Relaxed crystal structures

Pm2GeBr2 (R-3m), relaxed in optB86b-vdW:
{"group": "R-3m", "cell": {"a": 4.214, "c": 29.684}, "sites": [["Pm", "6c", 0, 0, 0.389], ["Ge", "3a", 0, 0, 0], ["Br", "6c", 0, 0, 0.2178]]}

CsGeBr3 (R3m), relaxed in optB86b-vdW:
{"group": "R3m", "cell": {"a": 7.824, "c": 9.773}, "sites": [["Cs", "3a", 0, 0, 0], ["Ge", "3a", 0, 0, 0.4794], ["Br", "9b", 0.1635, -0.1635, 0.3396]]}

RbGeBr3 (R3m), relaxed in optB86b-vdW:
{"group": "R3m", "cell": {"a": 7.749, "c": 9.618}, "sites": [["Rb", "3a", 0, 0, 0], ["Ge", "3a", 0, 0, 0.4869], ["Br", "9b", 0.1651, -0.1651, 0.3408]]}

Ge5Te4Br2 (Cm), relaxed in optB86b-vdW:
{"group": "Cm", "cell": {"a": 18.257, "b": 4.168, "c": 8.587, "beta": 103.79}, "sites": [["Ge", "2a", 0.01, 0, 0.533], ["Ge", "2a", 0.6812, 0, 0.3819], ["Ge", "2a", 0.6926, 0, 0.8916], ["Ge", "2a", 0.3285, 0, 0.2066], ["Ge", "2a", 0.3398, 0, 0.7198], ["Te", "2a", 0.1715, 0, 0.1051], ["Te", "2a", 0.1788, 0, 0.6093], ["Te", "2a", 0.8514, 0, 0.95], ["Te", "2a", 0.8409, 0, 0.4412], ["Br", "2a", 0.5103, 0, 0.305], ["Br", "2a", 0.5107, 0, 0.759]]}

GeBr2 (Pmn21), relaxed in optB86b-vdW:
{"group": "Pmn2_1", "cell": {"a": 3.934, "b": 7.984, "c": 5.638}, "sites": [["Ge", "2a", 0, 0.1604, 0.045], ["Br", "2a", 0, 0.1292, 0.5345], ["Br", "2a", 0, 0.6163, 0.5462]]}

Ge5Te3Br4 (Imm2), relaxed in optB86b-vdW:
{"group": "Imm2", "cell": {"a": 4.118, "b": 28.329, "c": 5.933}, "sites": [["Ge", "2a", 0, 0, 0.03], ["Ge", "4d", 0, 0.4261, 0.0431], ["Ge", "4d", 0, 0.1576, 0.053], ["Te", "2a", 0, 0, 0.5143], ["Te", "4d", 0, 0.4243, 0.5123], ["Br", "4d", 0, 0.1485, 0.506], ["Br", "4d", 0, 0.2811, 0.557]]}

GeIBr (Pmmn), relaxed in optB86b-vdW:
{"group": "Pmmn", "origin": 2, "cell": {"a": 4.109, "b": 5.635, "c": 8.581}, "sites": [["Ge", "2a", 0.25, 0.25, 0.145], ["I", "2b", 0.25, 0.75, 0.6258], ["Br", "2b", 0.25, 0.75, 0.1186]]}

GeBrCl (Pmn21), relaxed in optB86b-vdW:
{"group": "Pmn2_1", "cell": {"a": 3.911, "b": 8, "c": 5.443}, "sites": [["Ge", "2a", 0, 0.1621, 0.045], ["Cl", "2a", 0, 0.1188, 0.492], ["Br", "2a", 0, 0.6156, 0.5641]]}

GeBrCl (Pmm2), relaxed in optB86b-vdW:
{"group": "Pmm2", "cell": {"a": 3.9, "b": 5.305, "c": 3.994}, "sites": [["Ge", "1a", 0, 0, 0], ["Cl", "1c", 0.5, 0, 0.4285], ["Br", "1b", 0, 0.5, 0.9311]]}

GeBrCl (Pm), relaxed in optB86b-vdW:
{"group": "Pm", "cell": {"a": 6.348, "b": 3.971, "c": 6.64, "beta": 93.14}, "sites": [["Ge", "1a", 0.045, 0, 0.031], ["Ge", "1b", 0.5456, 0.5, 0.5531], ["Br", "1a", 0.2704, 0, 0.7027], ["Br", "1a", 0.7684, 0, 0.3753], ["Cl", "1b", 0.2642, 0.5, 0.1856], ["Cl", "1b", 0.776, 0.5, 0.87]]}

Ge2BrCl3 (Pc), relaxed in optB86b-vdW:
{"group": "Pc", "cell": {"a": 6.846, "b": 7.163, "c": 6.873, "beta": 110.6}, "sites": [["Ge", "2a", 0.016, 0.2261, 0.984], ["Ge", "2a", 0.5248, 0.2056, 0.4724], ["Br", "2a", 0.2295, 0.0929, 0.7665], ["Cl", "2a", 0.7295, 0.0854, 0.2788], ["Cl", "2a", 0.3304, 0.4205, 0.1743], ["Cl", "2a", 0.8309, 0.4293, 0.6744]]}

GeBrCl (Pmn21), relaxed in optB88-vdW:
{"group": "Pmn2_1", "cell": {"a": 3.876, "b": 7.661, "c": 5.689}, "sites": [["Ge", "2a", 0, 0.1773, 0.045], ["Br", "2a", 0, 0.1314, 0.514], ["Cl", "2a", 0, 0.6104, 0.5587]]}

Ge2Br3Cl (P21), relaxed in optB86b-vdW:
{"group": "P2_1", "cell": {"a": 7.823, "b": 5.585, "c": 7.972, "beta": 89.73}, "sites": [["Ge", "2a", 0.1261, 0.045, 0.1582], ["Ge", "2a", 0.6268, 0.0392, 0.162], ["Cl", "2a", 0.1211, 0.4789, 0.1235], ["Br", "2a", 0.6227, 0.535, 0.1323], ["Br", "2a", 0.377, 0.0496, 0.3819], ["Br", "2a", 0.8736, 0.0481, 0.3863]]}

Ge2BrCl3 (P21), relaxed in optB88-vdW:
{"group": "P2_1", "cell": {"a": 7.988, "b": 5.714, "c": 7.123, "beta": 90.59}, "sites": [["Ge", "2a", 0.1439, 0.045, 0.205], ["Ge", "2a", 0.6459, 0.0329, 0.2333], ["Cl", "2a", 0.122, 0.4383, 0.083], ["Br", "2a", 0.6351, 0.4576, 0.0871], ["Cl", "2a", 0.3844, 0.1596, 0.4187], ["Cl", "2a", 0.8692, 0.1516, 0.4387]]}

GeBrCl (Pc), relaxed in optB88-vdW:
{"group": "Pc", "cell": {"a": 6.819, "b": 7.808, "c": 6.845, "beta": 110.24}, "sites": [["Ge", "2a", 0.016, 0.1783, 0.984], ["Ge", "2a", 0.5199, 0.1688, 0.4678], ["Br", "2a", 0.2445, 0.1318, 0.7463], ["Cl", "2a", 0.7417, 0.1136, 0.2535], ["Cl", "2a", 0.2815, 0.3802, 0.2151], ["Br", "2a", 0.777, 0.4029, 0.713]]}

GeBrCl (Pc), relaxed in optB86b-vdW:
{"group": "Pc", "cell": {"a": 6.758, "b": 7.828, "c": 6.797, "beta": 110.32}, "sites": [["Ge", "2a", 0.016, 0.1728, 0.984], ["Ge", "2a", 0.535, 0.1693, 0.4809], ["Br", "2a", 0.2522, 0.1234, 0.7518], ["Cl", "2a", 0.7539, 0.1226, 0.2611], ["Br", "2a", 0.2883, 0.3954, 0.2231], ["Cl", "2a", 0.7877, 0.3817, 0.7195]]}

Ge2BrCl3 (Pc), relaxed in optB86b-vdW:
{"group": "Pc", "cell": {"a": 6.63, "b": 6.793, "c": 7.507, "beta": 99.89}, "sites": [["Ge", "2a", 0.016, 0.2759, 0.984], ["Ge", "2a", 0.4798, 0.231, 0.7189], ["Br", "2a", 0.1565, -0.0193, 0.8296], ["Cl", "2a", 0.6846, 0.0925, -0.0034], ["Cl", "2a", 0.3532, 0.5048, 0.3729], ["Cl", "2a", 0.8217, 0.4148, 0.7037]]}

Ge2BrCl3 (P21/m), relaxed in optB86b-vdW:
{"group": "P2_1/m", "cell": {"a": 9.119, "b": 3.86, "c": 9.047, "beta": 80.89}, "sites": [["Ge", "2e", 0.1727, 0.25, 0.0749], ["Ge", "2e", 0.6931, 0.25, 0.4542], ["Br", "2e", 0.0762, 0.25, 0.8173], ["Cl", "2e", 0.6571, 0.25, 0.0114], ["Cl", "2e", 0.4912, 0.25, 0.6596], ["Cl", "2e", 0.1892, 0.25, 0.4145]]}

Ge2BrCl3 (P3m1), relaxed in optB86b-vdW:
{"group": "P3m1", "cell": {"a": 7.884, "c": 6.011}, "sites": [["Ge", "1a", 0, 0, 0], ["Ge", "3d", 0.4961, 0.5039, 0.0305], ["Br", "1b", "1/3", "2/3", 0.7512], ["Br", "1c", "2/3", "1/3", 0.3096], ["Cl", "3d", 0.1815, 0.8185, 0.2654], ["Cl", "3d", 0.8473, 0.1527, 0.7732]]}
